Relaxed structures from a DFT study of RuO4 adsorbed on amorphous Al2O3 with 7.2 F per nm²

They can include metastable forms and reference structures, such as a clean host or a free molecule. Learned potentials proposed many of the starting structures, and made any amorphous part.

A slab (Al36F8H6O57Ru), relaxed in r2SCAN+rVV10 with the first 52 atoms held:
108
Lattice="10.3634 0 0 -0.0736 10.699 0 0 0 28" pbc="T T F"
H 0.559 4.656 5
H 9.607 0.713 5.199
H 5.632 10.403 5.731
O 0.467 5.129 5.829
O 9.748 10.666 5.761
H 9.216 6.821 6.071
O 5.081 10.394 6.52
H 5.85 3.325 6.611
H 1.074 0.032 6.696
O 8.667 6.339 6.703
O 9.895 2.857 6.856
O 7.309 9.059 6.923
O 7.394 1.112 7.008
O 5.21 2.731 7.013
O 2.407 3.369 7.13
Al 9.449 4.684 7.081
Al 1.776 5.05 7.104
O 2.843 6.349 7.106
Al 8.641 10.293 7.097
O 1.708 0.529 7.281
Al 1.059 2.227 7.485
Al 5.694 1.061 7.626
O 7.882 4.029 7.639
O 9.609 8.793 7.656
Al 8.473 2.212 7.85
Al 5.698 9.097 7.78
Al 8.071 7.673 7.858
O 3.776 9.044 8.201
Al 3.864 3.176 8.336
O 0.419 4.942 8.326
O 9.387 0.712 8.424
Al 3.141 7.388 8.432
O 4.031 1.361 8.509
O 6.329 7.542 8.528
Al 2.936 10.63 8.5
O 5.972 10.427 8.972
Al 6.879 4.149 9.114
O 0.801 2.328 9.245
O 5.134 4.168 9.174
Al 10.305 8.272 9.16
O 1.593 7.613 9.329
O 9.011 7.104 9.36
O 7.605 2.534 9.503
O 2.728 4.054 9.619
Al 0.226 0.58 9.739
O 4.096 6.629 9.674
Al 0.954 4.024 9.782
O 1.936 10.629 9.955
O 7.274 5.504 10.122
Al 5.875 6.843 10.183
O 9.971 9.604 10.252
Al 4.009 4.947 10.604
Al 8.876 5.946 10.709
Al 5.894 10.091 10.684
O 10.066 4.609 10.888
Al 8.132 1.84 11.044
Al 1.987 7.239 11.042
O 9.812 1.268 11.225
O 6.34 8.374 11.217
O 7.019 0.555 11.474
O 2.479 5.625 11.522
O 5.219 5.711 11.639
O 0.305 7.435 11.654
Al 2.603 10.428 11.683
O 4.463 10.548 11.662
Al 10.074 9.141 11.904
O 2.77 8.53 11.981
O 8.054 3.239 12.112
O 2.305 1.427 12.325
O 5.228 2.486 12.306
O 8.607 5.901 12.536
O 0.902 10.182 12.587
Al 0.456 1.205 12.745
Al 9.554 4.277 12.711
Al 5.753 0.687 12.944
F 0.437 3.01 12.914
O 8.835 8.509 12.937
Al 3.624 2.324 13.049
Al 7.051 8.484 12.965
Al 6.644 3.16 13.201
Al 2.26 5.216 13.26
Al 9.97 6.96 13.349
Al 5.132 5.939 13.371
O 0.552 5.431 13.471
O 3.231 3.878 13.576
Al 2.766 8.133 13.721
O 6.601 9.992 13.695
O 3.466 6.514 13.831
O 6.468 7.059 13.836
O 9.529 1.183 14.035
O 6.176 4.643 13.998
F 4.27 1.023 14.059
O 6.828 1.675 14.082
F 1.066 7.878 14.152
Al 7.681 5.635 14.324
O 8.725 4.084 14.402
Al 7.938 0.398 14.66
F 3.468 9.255 14.684
F 9.02 6.742 14.854
Al 9.423 2.626 15.148
F 8.327 9.873 15.701
F 0.521 2.953 15.846
F 8.305 1.768 16.133
O 7.181 5.753 16.242
O 4.508 6.391 16.514
O 6.351 8.388 16.707
Ru 6.051 6.784 17.041
O 6.162 6.526 18.69

A slab (Al36F8H6O57Ru), relaxed in r2SCAN+rVV10 with the first 52 atoms held:
108
Lattice="10.3634 0 0 -0.0736 10.699 0 0 0 28" pbc="T T F"
H 0.559 4.656 5
H 9.607 0.713 5.199
H 5.632 10.403 5.731
O 0.467 5.129 5.829
O 9.748 10.666 5.761
H 9.216 6.821 6.071
O 5.081 10.394 6.52
H 5.85 3.325 6.611
H 1.074 0.032 6.696
O 8.667 6.339 6.703
O 9.895 2.857 6.856
O 7.309 9.059 6.923
O 7.394 1.112 7.008
O 5.21 2.731 7.013
O 2.407 3.369 7.13
Al 9.449 4.684 7.081
Al 1.776 5.05 7.104
O 2.843 6.349 7.106
Al 8.641 10.293 7.097
O 1.708 0.529 7.281
Al 1.059 2.227 7.485
Al 5.694 1.061 7.626
O 7.882 4.029 7.639
O 9.609 8.793 7.656
Al 8.473 2.212 7.85
Al 5.698 9.097 7.78
Al 8.071 7.673 7.858
O 3.776 9.044 8.201
Al 3.864 3.176 8.336
O 0.419 4.942 8.326
O 9.387 0.712 8.424
Al 3.141 7.388 8.432
O 4.031 1.361 8.509
O 6.329 7.542 8.528
Al 2.936 10.63 8.5
O 5.972 10.427 8.972
Al 6.879 4.149 9.114
O 0.801 2.328 9.245
O 5.134 4.168 9.174
Al 10.305 8.272 9.16
O 1.593 7.613 9.329
O 9.011 7.104 9.36
O 7.605 2.534 9.503
O 2.728 4.054 9.619
Al 0.226 0.58 9.739
O 4.096 6.629 9.674
Al 0.954 4.024 9.782
O 1.936 10.629 9.955
O 7.274 5.504 10.122
Al 5.875 6.843 10.183
O 9.971 9.604 10.252
Al 4.009 4.947 10.604
Al 8.883 5.937 10.687
Al 5.9 10.08 10.675
O 10.069 4.602 10.883
Al 8.143 1.831 11.036
Al 1.981 7.243 11.046
O 9.826 1.271 11.242
O 6.347 8.371 11.207
O 7.045 0.53 11.459
O 2.474 5.642 11.539
O 5.223 5.709 11.635
O 4.472 10.543 11.645
O 0.298 7.436 11.659
Al 2.61 10.425 11.681
Al 10.071 9.142 11.907
O 2.759 8.537 11.982
O 8.066 3.242 12.088
O 2.321 1.423 12.31
O 5.263 2.467 12.279
O 8.61 5.893 12.502
O 0.896 10.183 12.601
Al 9.577 4.254 12.691
Al 0.473 1.207 12.777
Al 5.783 0.685 12.917
F 0.475 3.015 12.937
O 8.832 8.494 12.942
Al 3.648 2.314 13.02
Al 7.044 8.482 12.958
Al 6.658 3.155 13.186
Al 2.261 5.248 13.304
O 3.349 3.943 13.422
Al 5.096 5.916 13.37
Al 9.962 6.965 13.365
O 0.53 5.426 13.453
Al 2.744 8.163 13.728
O 6.595 9.985 13.69
O 6.466 7.032 13.775
O 3.467 6.554 13.855
F 4.336 1.025 14.031
O 6.879 1.666 14.042
O 6.178 4.638 14.003
O 9.555 1.215 14.087
Al 7.671 5.645 14.106
F 1.043 7.862 14.165
O 8.677 4.08 14.361
F 3.367 9.36 14.649
Al 7.936 0.356 14.669
F 8.924 6.675 14.854
O 2.272 2.062 15.211
Al 9.266 2.626 15.189
F 8.379 9.791 15.623
O 2.113 4.85 15.704
F 8.187 1.666 16.132
F 0.132 3.113 16.202
Ru 2.699 3.345 16.239
O 4.377 3.431 16.241
O 2.247 3.048 17.82
